Relaxed structures from a DFT study of NF3 adsorbed on bare β-Ga2O3(010)

They can include metastable forms and reference structures, such as a clean host or a free molecule. Learned potentials proposed many of the starting structures, and made any amorphous part.

A slab (F3Ga48NO72), relaxed in r2SCAN+rVV10 with the first 40 atoms held:
124
Lattice="11.595 0 0 -2.9132 11.8541 0 0 0 25" pbc="T T F"
O 1.456 0.069 5.014
O 7.253 0.069 5.014
O 1.499 3.641 5.036
O 7.296 3.641 5.036
O 4.134 3.983 5
O 9.931 3.983 5
O -1.263 7.878 5.001
O 4.535 7.878 5.001
O 1.372 8.219 5.035
O 7.17 8.219 5.035
O 1.415 11.791 5.014
O 7.213 11.791 5.014
Ga 1.415 1.8 5.404
Ga 7.213 1.8 5.404
Ga -0.049 4.481 5.366
Ga 5.748 4.481 5.366
Ga 2.92 7.38 5.366
Ga 8.718 7.38 5.366
Ga 1.456 10.06 5.404
Ga 7.253 10.06 5.404
Ga 4.34 0.983 6.488
Ga 10.137 0.983 6.488
Ga 3.006 4.064 6.47
Ga 8.803 4.064 6.47
Ga -0.135 7.796 6.471
Ga 5.663 7.796 6.471
Ga -1.469 10.877 6.488
Ga 4.329 10.877 6.488
O 0.099 5.854 6.574
O 5.896 5.854 6.574
O 2.772 6.006 6.574
O 8.57 6.006 6.574
O 0.068 2.008 6.723
O 5.866 2.008 6.723
O 2.818 2.07 6.684
O 8.616 2.07 6.684
O 0.053 9.79 6.684
O 5.85 9.79 6.684
O 2.803 9.852 6.723
O 8.6 9.852 6.723
O 4.29 0.009 8.093
O 7.291 0.002 8.089
O 10.089 0.004 8.088
O 1.564 3.878 8.125
O 7.356 3.877 8.13
O 4.188 4.074 8.057
O 9.982 4.069 8.059
O -1.315 7.787 8.056
O 4.484 7.788 8.059
O 1.311 7.982 8.125
O 7.112 7.981 8.131
O -1.421 11.851 8.095
Ga 1.328 1.904 8.243
Ga 7.121 1.907 8.247
Ga 0.008 4.916 8.192
Ga 5.806 4.925 8.196
Ga 2.864 6.94 8.193
Ga 8.663 6.936 8.195
Ga 1.544 9.955 8.246
Ga 7.345 9.952 8.25
Ga 3.006 4.029 9.547
Ga -0.13 7.833 9.546
Ga 4.319 1.012 9.61
Ga 10.119 1.011 9.6
Ga 8.801 4.019 9.552
Ga 5.665 7.843 9.551
Ga -1.445 10.844 9.615
Ga 4.349 10.847 9.601
O 0.138 1.873 9.732
O 5.94 1.859 9.742
O 2.768 2.061 9.67
O 8.566 2.054 9.671
O 0.04 5.924 9.702
O 2.837 5.935 9.708
O 5.838 5.936 9.709
O 8.626 5.923 9.706
O 0.106 9.804 9.668
O 5.9 9.804 9.665
O 2.729 9.999 9.738
O 8.527 10.004 9.745
O 1.503 3.869 11.117
O 4.262 3.934 11.068
O 7.301 3.857 11.121
O 10.059 3.922 11.08
O -1.39 7.914 11.054
O 4.413 7.941 11.079
O 1.366 7.996 11.11
O 7.175 8.008 11.127
O 4.227 0.075 11.229
O 10.028 0.079 11.221
O -1.346 11.809 11.216
O 4.444 11.78 11.223
Ga 1.318 1.887 11.315
Ga 7.106 1.865 11.335
Ga -0.016 4.96 11.309
Ga 5.787 4.955 11.308
Ga 2.885 6.913 11.31
Ga 8.682 6.902 11.306
Ga 1.55 9.985 11.329
Ga 7.382 9.994 11.349
Ga 10.172 1.458 12.42
Ga 2.919 4.139 12.385
Ga 8.707 4.132 12.393
Ga -0.056 7.735 12.376
Ga 5.764 7.73 12.392
Ga 4.3 10.401 12.423
Ga 4.368 1.429 12.455
Ga -1.479 10.516 12.503
O 0.038 9.566 12.736
O 0.201 1.92 12.803
O 5.985 1.933 12.81
O 2.831 2.306 12.761
O 8.628 2.294 12.77
O 2.877 5.867 12.784
O 8.669 5.861 12.785
O -0.002 6.007 12.782
O 5.8 6 12.783
O 5.85 9.568 12.77
O 2.683 9.917 12.8
O 8.504 9.958 12.822
F 3.558 0.07 14.501
N -0.726 11.622 14.544
F 1.66 0.84 15.159
F -0.77 10.655 15.501

A slab (F3Ga48NO72), relaxed in r2SCAN+rVV10 with the first 40 atoms held:
124
Lattice="11.595 0 0 -2.9132 11.8541 0 0 0 25" pbc="T T F"
O 1.456 0.069 5.014
O 7.253 0.069 5.014
O 1.499 3.641 5.036
O 7.296 3.641 5.036
O 4.134 3.983 5
O 9.931 3.983 5
O -1.263 7.878 5.001
O 4.535 7.878 5.001
O 1.372 8.219 5.035
O 7.17 8.219 5.035
O 1.415 11.791 5.014
O 7.213 11.791 5.014
Ga 1.415 1.8 5.404
Ga 7.213 1.8 5.404
Ga -0.049 4.481 5.366
Ga 5.748 4.481 5.366
Ga 2.92 7.38 5.366
Ga 8.718 7.38 5.366
Ga 1.456 10.06 5.404
Ga 7.253 10.06 5.404
Ga 4.34 0.983 6.488
Ga 10.137 0.983 6.488
Ga 3.006 4.064 6.47
Ga 8.803 4.064 6.47
Ga -0.135 7.796 6.471
Ga 5.663 7.796 6.471
Ga -1.469 10.877 6.488
Ga 4.329 10.877 6.488
O 0.099 5.854 6.574
O 5.896 5.854 6.574
O 2.772 6.006 6.574
O 8.57 6.006 6.574
O 0.068 2.008 6.723
O 5.866 2.008 6.723
O 2.818 2.07 6.684
O 8.616 2.07 6.684
O 0.053 9.79 6.684
O 5.85 9.79 6.684
O 2.803 9.852 6.723
O 8.6 9.852 6.723
O 4.292 0.009 8.095
O 7.291 0.002 8.088
O 10.089 0.004 8.089
O 1.56 3.878 8.125
O 7.354 3.878 8.131
O 4.186 4.073 8.056
O 9.982 4.072 8.059
O -1.317 7.786 8.058
O 4.484 7.791 8.059
O 1.308 7.981 8.125
O 7.11 7.982 8.13
O -1.419 11.851 8.093
Ga 1.327 1.905 8.246
Ga 7.122 1.908 8.25
Ga 0.007 4.919 8.194
Ga 5.803 4.924 8.196
Ga 2.864 6.944 8.192
Ga 8.66 6.934 8.196
Ga 1.543 9.956 8.243
Ga 7.346 9.953 8.247
Ga 3.001 4.028 9.546
Ga -0.134 7.831 9.547
Ga 4.317 1.016 9.614
Ga 10.117 1.012 9.601
Ga 8.801 4.017 9.551
Ga 5.665 7.842 9.552
Ga -1.447 10.848 9.611
Ga 4.348 10.849 9.599
O 0.143 1.861 9.739
O 5.94 1.857 9.745
O 2.766 2.056 9.668
O 8.567 2.056 9.666
O 0.034 5.925 9.708
O 2.832 5.936 9.703
O 5.84 5.937 9.706
O 8.628 5.924 9.71
O 0.104 9.799 9.67
O 5.901 9.806 9.671
O 2.734 9.987 9.732
O 8.527 10.001 9.743
O 1.506 3.865 11.11
O 4.262 3.946 11.054
O 7.293 3.852 11.128
O 10.054 3.919 11.08
O -1.39 7.926 11.069
O 4.408 7.938 11.081
O 1.369 7.991 11.117
O 7.167 8.003 11.122
O 4.218 0.051 11.215
O 10.024 0.08 11.223
O -1.355 11.786 11.229
O 4.439 11.781 11.221
Ga 1.322 1.875 11.329
Ga 7.086 1.866 11.349
Ga -0.014 4.947 11.311
Ga 5.785 4.958 11.306
Ga 2.888 6.9 11.309
Ga 8.681 6.905 11.309
Ga 1.554 9.973 11.315
Ga 7.362 9.995 11.336
Ga 10.167 1.46 12.423
Ga 2.928 4.125 12.376
Ga 8.703 4.13 12.393
Ga -0.046 7.721 12.385
Ga 5.761 7.728 12.393
Ga 4.295 10.402 12.419
Ga 4.351 1.346 12.501
Ga -1.495 10.433 12.458
O 2.834 2.294 12.737
O 0.189 1.944 12.8
O 5.964 1.903 12.822
O 8.617 2.292 12.771
O 2.874 5.854 12.783
O 8.667 5.86 12.784
O -0.004 5.994 12.785
O 5.798 5.999 12.785
O 0.042 9.555 12.761
O 5.84 9.566 12.77
O 2.672 9.94 12.803
O 8.483 9.928 12.812
N 3.602 0.237 14.547
F -0.684 11.785 14.506
F 1.217 11.022 15.166
F 3.644 1.208 15.499

A slab (F3Ga48NO72), relaxed in r2SCAN+rVV10 with the first 40 atoms held:
124
Lattice="11.595 0 0 -2.9132 11.8541 0 0 0 25" pbc="T T F"
O 1.456 0.069 5.014
O 7.253 0.069 5.014
O 1.499 3.641 5.036
O 7.296 3.641 5.036
O 4.134 3.983 5
O 9.931 3.983 5
O -1.263 7.878 5.001
O 4.535 7.878 5.001
O 1.372 8.219 5.035
O 7.17 8.219 5.035
O 1.415 11.791 5.014
O 7.213 11.791 5.014
Ga 1.415 1.8 5.404
Ga 7.213 1.8 5.404
Ga -0.049 4.481 5.366
Ga 5.748 4.481 5.366
Ga 2.92 7.38 5.366
Ga 8.718 7.38 5.366
Ga 1.456 10.06 5.404
Ga 7.253 10.06 5.404
Ga 4.34 0.983 6.488
Ga 10.137 0.983 6.488
Ga 3.006 4.064 6.47
Ga 8.803 4.064 6.47
Ga -0.135 7.796 6.471
Ga 5.663 7.796 6.471
Ga -1.469 10.877 6.488
Ga 4.329 10.877 6.488
O 0.099 5.854 6.574
O 5.896 5.854 6.574
O 2.772 6.006 6.574
O 8.57 6.006 6.574
O 0.068 2.008 6.723
O 5.866 2.008 6.723
O 2.818 2.07 6.684
O 8.616 2.07 6.684
O 0.053 9.79 6.684
O 5.85 9.79 6.684
O 2.803 9.852 6.723
O 8.6 9.852 6.723
O 1.494 0.002 8.087
O 4.291 0.003 8.089
O 10.091 0.01 8.098
O 1.557 3.879 8.13
O 7.356 3.878 8.126
O 4.184 4.072 8.059
O 9.981 4.073 8.056
O -1.314 7.792 8.059
O 4.481 7.788 8.059
O 1.312 7.982 8.128
O 7.104 7.982 8.125
O 4.379 11.852 8.09
Ga 1.324 1.908 8.248
Ga 7.125 1.905 8.247
Ga 0.004 4.922 8.195
Ga 5.803 4.92 8.194
Ga 2.863 6.936 8.195
Ga 8.661 6.945 8.191
Ga 1.547 9.952 8.244
Ga 7.341 9.957 8.242
Ga 8.797 4.027 9.546
Ga 5.664 7.831 9.549
Ga 4.32 1.013 9.6
Ga 10.116 1.014 9.623
Ga 3.001 4.018 9.55
Ga -0.132 7.839 9.551
Ga -1.451 10.85 9.596
Ga 4.349 10.849 9.605
O 0.143 1.857 9.743
O 5.943 1.854 9.74
O 2.769 2.055 9.664
O 8.563 2.053 9.668
O 0.042 5.936 9.704
O 2.834 5.927 9.709
O 5.828 5.926 9.709
O 8.626 5.937 9.701
O 0.103 9.806 9.672
O 5.901 9.8 9.672
O 2.729 9.998 9.738
O 8.531 9.985 9.732
O 1.499 3.856 11.12
O 4.257 3.918 11.077
O 7.305 3.864 11.105
O 10.058 3.949 11.05
O -1.392 7.938 11.08
O 4.406 7.936 11.075
O 1.364 8 11.115
O 7.16 7.99 11.117
O 4.223 0.078 11.222
O 10.023 0.05 11.224
O -1.363 11.778 11.219
O 4.443 11.772 11.23
Ga 1.285 1.868 11.346
Ga 7.127 1.868 11.332
Ga 5.785 4.942 11.309
Ga -0.013 4.956 11.304
Ga 2.882 6.907 11.307
Ga 8.683 6.899 11.308
Ga 1.555 9.994 11.327
Ga 7.348 9.975 11.313
Ga 4.369 1.461 12.418
Ga 2.906 4.131 12.39
Ga 8.724 4.12 12.374
Ga -0.037 7.723 12.391
Ga 5.752 7.714 12.39
Ga -1.504 10.389 12.404
Ga 4.295 10.393 12.43
Ga 10.148 1.337 12.528
O 8.627 2.287 12.727
O 0.167 1.916 12.813
O 5.985 1.947 12.795
O 2.82 2.293 12.769
O 2.87 5.862 12.782
O 8.669 5.85 12.781
O 0.001 5.995 12.784
O 5.791 5.987 12.785
O 5.836 9.546 12.784
O 0.04 9.56 12.771
O 2.677 9.912 12.801
O 8.473 9.91 12.795
F 9.683 0.207 14.323
N 7.91 11.457 15.097
F 7.348 10.307 15.482
F 10.754 0.362 16.22

A slab (F3Ga48NO72), relaxed in r2SCAN+rVV10 with the first 40 atoms held:
124
Lattice="11.595 0 0 -2.9132 11.8541 0 0 0 25" pbc="T T F"
O 1.456 0.069 5.014
O 7.253 0.069 5.014
O 1.499 3.641 5.036
O 7.296 3.641 5.036
O 4.134 3.983 5
O 9.931 3.983 5
O -1.263 7.878 5.001
O 4.535 7.878 5.001
O 1.372 8.219 5.035
O 7.17 8.219 5.035
O 1.415 11.791 5.014
O 7.213 11.791 5.014
Ga 1.415 1.8 5.404
Ga 7.213 1.8 5.404
Ga -0.049 4.481 5.366
Ga 5.748 4.481 5.366
Ga 2.92 7.38 5.366
Ga 8.718 7.38 5.366
Ga 1.456 10.06 5.404
Ga 7.253 10.06 5.404
Ga 4.34 0.983 6.488
Ga 10.137 0.983 6.488
Ga 3.006 4.064 6.47
Ga 8.803 4.064 6.47
Ga -0.135 7.796 6.471
Ga 5.663 7.796 6.471
Ga -1.469 10.877 6.488
Ga 4.329 10.877 6.488
O 0.099 5.854 6.574
O 5.896 5.854 6.574
O 2.772 6.006 6.574
O 8.57 6.006 6.574
O 0.068 2.008 6.723
O 5.866 2.008 6.723
O 2.818 2.07 6.684
O 8.616 2.07 6.684
O 0.053 9.79 6.684
O 5.85 9.79 6.684
O 2.803 9.852 6.723
O 8.6 9.852 6.723
O 4.292 0.008 8.094
O 7.291 0.001 8.089
O 10.088 0.004 8.089
O 1.56 3.878 8.126
O 7.356 3.879 8.128
O 4.185 4.072 8.057
O 9.982 4.071 8.059
O -1.315 7.787 8.059
O 4.484 7.79 8.059
O 1.309 7.982 8.126
O 7.11 7.983 8.129
O -1.419 11.852 8.092
Ga 1.328 1.905 8.245
Ga 7.122 1.907 8.246
Ga 0.006 4.919 8.194
Ga 5.803 4.922 8.195
Ga 2.864 6.943 8.193
Ga 8.662 6.937 8.195
Ga 1.544 9.955 8.245
Ga 7.344 9.953 8.247
Ga 3.001 4.026 9.548
Ga -0.132 7.832 9.55
Ga 4.32 1.013 9.614
Ga 10.118 1.013 9.6
Ga 8.799 4.021 9.551
Ga 5.666 7.84 9.552
Ga -1.448 10.848 9.61
Ga 4.346 10.849 9.602
O 0.144 1.86 9.738
O 5.94 1.86 9.74
O 2.767 2.054 9.671
O 8.566 2.055 9.667
O 0.036 5.925 9.708
O 2.833 5.934 9.704
O 5.838 5.934 9.706
O 8.629 5.928 9.707
O 0.103 9.802 9.672
O 5.9 9.806 9.671
O 2.73 9.992 9.737
O 8.526 10.001 9.742
O 1.511 3.862 11.11
O 4.261 3.939 11.06
O 7.301 3.86 11.117
O 10.056 3.92 11.076
O -1.39 7.927 11.07
O 4.407 7.936 11.078
O 1.366 7.992 11.117
O 7.163 8.002 11.118
O 4.225 0.063 11.222
O 10.025 0.082 11.223
O -1.354 11.782 11.231
O 4.44 11.782 11.222
Ga 1.325 1.872 11.327
Ga 7.098 1.871 11.336
Ga -0.011 4.943 11.308
Ga 5.785 4.955 11.307
Ga 2.886 6.902 11.309
Ga 8.679 6.907 11.307
Ga 1.551 9.979 11.325
Ga 7.356 9.995 11.334
Ga 10.17 1.465 12.418
Ga 2.925 4.127 12.382
Ga 8.706 4.134 12.391
Ga -0.046 7.715 12.387
Ga 5.758 7.728 12.392
Ga -1.496 10.416 12.448
Ga 4.293 10.405 12.424
Ga 4.366 1.384 12.485
O 5.977 1.936 12.804
O 0.189 1.96 12.793
O 2.835 2.294 12.757
O 8.623 2.298 12.77
O 2.874 5.856 12.783
O 8.669 5.864 12.784
O -0.002 5.987 12.784
O 5.798 5.998 12.784
O 0.038 9.546 12.768
O 5.838 9.566 12.768
O 2.674 9.93 12.805
O 8.478 9.926 12.807
F 3.881 0.034 14.316
F 1.716 0.004 14.569
N 2.844 0.521 15.191
F 0.083 11.538 16.239

A slab (F3Ga48NO72), relaxed in r2SCAN+rVV10 with the first 40 atoms held:
124
Lattice="11.595 0 0 -2.9132 11.8541 0 0 0 25" pbc="T T F"
O 1.456 0.069 5.014
O 7.253 0.069 5.014
O 1.499 3.641 5.036
O 7.296 3.641 5.036
O 4.134 3.983 5
O 9.931 3.983 5
O -1.263 7.878 5.001
O 4.535 7.878 5.001
O 1.372 8.219 5.035
O 7.17 8.219 5.035
O 1.415 11.791 5.014
O 7.213 11.791 5.014
Ga 1.415 1.8 5.404
Ga 7.213 1.8 5.404
Ga -0.049 4.481 5.366
Ga 5.748 4.481 5.366
Ga 2.92 7.38 5.366
Ga 8.718 7.38 5.366
Ga 1.456 10.06 5.404
Ga 7.253 10.06 5.404
Ga 4.34 0.983 6.488
Ga 10.137 0.983 6.488
Ga 3.006 4.064 6.47
Ga 8.803 4.064 6.47
Ga -0.135 7.796 6.471
Ga 5.663 7.796 6.471
Ga -1.469 10.877 6.488
Ga 4.329 10.877 6.488
O 0.099 5.854 6.574
O 5.896 5.854 6.574
O 2.772 6.006 6.574
O 8.57 6.006 6.574
O 0.068 2.008 6.723
O 5.866 2.008 6.723
O 2.818 2.07 6.684
O 8.616 2.07 6.684
O 0.053 9.79 6.684
O 5.85 9.79 6.684
O 2.803 9.852 6.723
O 8.6 9.852 6.723
O 9.979 4.098 8.042
O 10.1 0.017 8.119
O 1.544 3.893 8.101
O 7.363 3.88 8.099
O 4.168 4.072 8.077
O -1.306 7.797 8.06
O 4.495 7.782 8.092
O 1.323 7.983 8.149
O -1.412 11.847 8.096
O 1.381 11.837 8.054
O 4.383 11.807 8.135
Ga 1.324 1.903 8.23
Ga 7.156 1.873 8.225
Ga -0.001 4.942 8.196
Ga 5.801 4.903 8.183
Ga 2.874 6.926 8.207
Ga 8.659 6.967 8.185
O 7.091 7.989 8.152
Ga 1.573 9.941 8.244
Ga 7.33 9.963 8.214
Ga 4.34 1.048 9.508
Ga 2.933 4.008 9.541
Ga 8.787 4.065 9.517
O 2.765 2.061 9.61
O 8.59 2.062 9.626
Ga 5.653 7.803 9.618
Ga -0.144 7.852 9.57
Ga -1.423 10.885 9.637
Ga 10.132 1.016 9.673
O 0.155 1.863 9.711
O 5.951 1.908 9.696
O 2.873 5.921 9.736
O 5.785 5.868 9.725
O 0.061 5.957 9.701
O 8.56 5.977 9.698
O 0.115 9.825 9.704
O 5.935 9.797 9.728
O 8.58 9.946 9.677
O 2.736 9.99 9.739
Ga 4.357 10.833 9.721
O 1.536 3.907 11.042
O 10.024 4.027 10.979
O 4.157 0.187 11.13
O 7.33 3.825 11.066
O -1.427 7.931 11.081
Ga 7.268 1.887 11.224
O 4.276 3.66 11.192
O 4.442 7.875 11.15
O 1.342 8.044 11.161
O 7.062 7.993 11.249
Ga 7.394 9.991 11.15
O 4.503 11.846 11.24
O 10.081 0.048 11.266
Ga 1.211 1.899 11.345
Ga 5.766 4.795 11.252
Ga -0.025 4.946 11.294
Ga 8.634 6.906 11.327
Ga 2.849 6.951 11.317
Ga 1.551 10.055 11.29
O -1.457 11.768 11.297
Ga 4.298 1.741 12.157
Ga 8.762 4.106 12.371
Ga 2.821 4.154 12.432
Ga -0.083 7.728 12.42
Ga 5.664 7.421 12.501
Ga -1.609 10.366 12.487
O -0.001 2.274 12.617
Ga 10.148 1.254 12.738
O 5.984 1.575 12.738
O 8.617 2.288 12.677
O 2.725 2.328 12.816
O 5.803 5.683 12.786
O 8.672 5.838 12.78
O 2.921 5.878 12.771
O 0.038 5.989 12.766
O 8.326 9.842 12.764
O 2.595 10.143 12.759
O -0.094 9.527 12.88
Ga 3.611 11.575 12.882
F 5.543 8.553 13.844
F 4.754 11.583 14.248
F 10.364 0.406 14.319
N 6.664 10.389 14.429
O 6.856 10.108 15.459

A slab (F3Ga48NO72), relaxed in r2SCAN+rVV10 with the first 40 atoms held:
124
Lattice="11.595 0 0 -2.9132 11.8541 0 0 0 25" pbc="T T F"
O 1.456 0.069 5.014
O 7.253 0.069 5.014
O 1.499 3.641 5.036
O 7.296 3.641 5.036
O 4.134 3.983 5
O 9.931 3.983 5
O -1.263 7.878 5.001
O 4.535 7.878 5.001
O 1.372 8.219 5.035
O 7.17 8.219 5.035
O 1.415 11.791 5.014
O 7.213 11.791 5.014
Ga 1.415 1.8 5.404
Ga 7.213 1.8 5.404
Ga -0.049 4.481 5.366
Ga 5.748 4.481 5.366
Ga 2.92 7.38 5.366
Ga 8.718 7.38 5.366
Ga 1.456 10.06 5.404
Ga 7.253 10.06 5.404
Ga 4.34 0.983 6.488
Ga 10.137 0.983 6.488
Ga 3.006 4.064 6.47
Ga 8.803 4.064 6.47
Ga -0.135 7.796 6.471
Ga 5.663 7.796 6.471
Ga -1.469 10.877 6.488
Ga 4.329 10.877 6.488
O 0.099 5.854 6.574
O 5.896 5.854 6.574
O 2.772 6.006 6.574
O 8.57 6.006 6.574
O 0.068 2.008 6.723
O 5.866 2.008 6.723
O 2.818 2.07 6.684
O 8.616 2.07 6.684
O 0.053 9.79 6.684
O 5.85 9.79 6.684
O 2.803 9.852 6.723
O 8.6 9.852 6.723
O 4.199 4.091 8.04
O 10.003 4.093 8.026
O -1.338 7.79 8.042
O 4.448 7.775 8.022
O 4.301 0.013 8.111
O 10.096 0.012 8.119
O 1.557 3.871 8.119
O 7.356 3.882 8.13
O 1.297 7.989 8.12
O 7.103 7.985 8.13
O -1.421 11.835 8.117
O 4.359 11.844 8.111
Ga 0.028 4.922 8.186
Ga 5.813 4.931 8.192
Ga 2.836 6.929 8.184
Ga 8.643 6.936 8.183
Ga 1.55 9.973 8.225
Ga 1.315 1.884 8.278
Ga 7.127 1.89 8.275
Ga 7.344 9.972 8.279
Ga 3.007 3.991 9.51
Ga 8.828 3.99 9.483
Ga -0.151 7.842 9.502
Ga 5.617 7.872 9.483
Ga 4.298 1.021 9.647
O 2.786 2.079 9.607
O 8.597 2.082 9.617
O 5.861 9.769 9.611
Ga 4.354 10.845 9.642
Ga 10.09 0.979 9.68
O 2.816 5.903 9.68
O 8.604 5.907 9.693
O 0.047 5.951 9.686
O 5.85 5.97 9.7
O 0.108 9.794 9.672
O 2.745 9.964 9.733
Ga -1.435 10.886 9.681
O 0.111 1.846 9.776
O 5.914 1.88 9.762
O 8.562 9.987 9.772
O 4.215 3.986 11.047
O 10.014 4.034 11.034
O -1.337 7.88 11.048
O 4.434 7.876 11.045
O 1.407 3.863 11.126
O 1.463 7.991 11.128
O 7.3 0.003 11.223
O 7.184 3.85 11.174
O 7.29 8.028 11.202
Ga 1.532 9.964 11.212
O 1.325 11.852 11.224
O 1.564 0.02 11.259
Ga -0.031 5.008 11.3
Ga 5.728 4.981 11.274
Ga 2.916 6.846 11.281
Ga 8.738 6.894 11.251
O 7.068 11.801 11.265
Ga 1.083 1.903 11.469
Ga 6.831 1.89 11.471
Ga 7.662 9.964 11.49
Ga 8.691 4.005 12.301
Ga 5.77 7.791 12.316
Ga 2.862 4.102 12.352
Ga 0.011 7.76 12.357
Ga 4.043 1.138 12.696
Ga 9.891 1.121 12.71
O 2.653 2.322 12.704
O 8.453 2.264 12.702
O 0.241 9.562 12.671
Ga -1.179 10.754 12.733
Ga 4.739 10.809 12.651
O 2.903 5.835 12.777
O 8.656 5.784 12.774
O -0.051 6.038 12.791
O 5.84 6.049 12.786
O 5.983 9.526 12.789
F 3.047 10.067 12.778
O 5.672 1.807 12.897
O -0.126 1.884 12.867
O 8.824 9.992 12.914
F 2.911 0 13.785
F 8.697 0.013 13.813
N 7.477 6.25 14.111
O 7.428 5.414 14.852
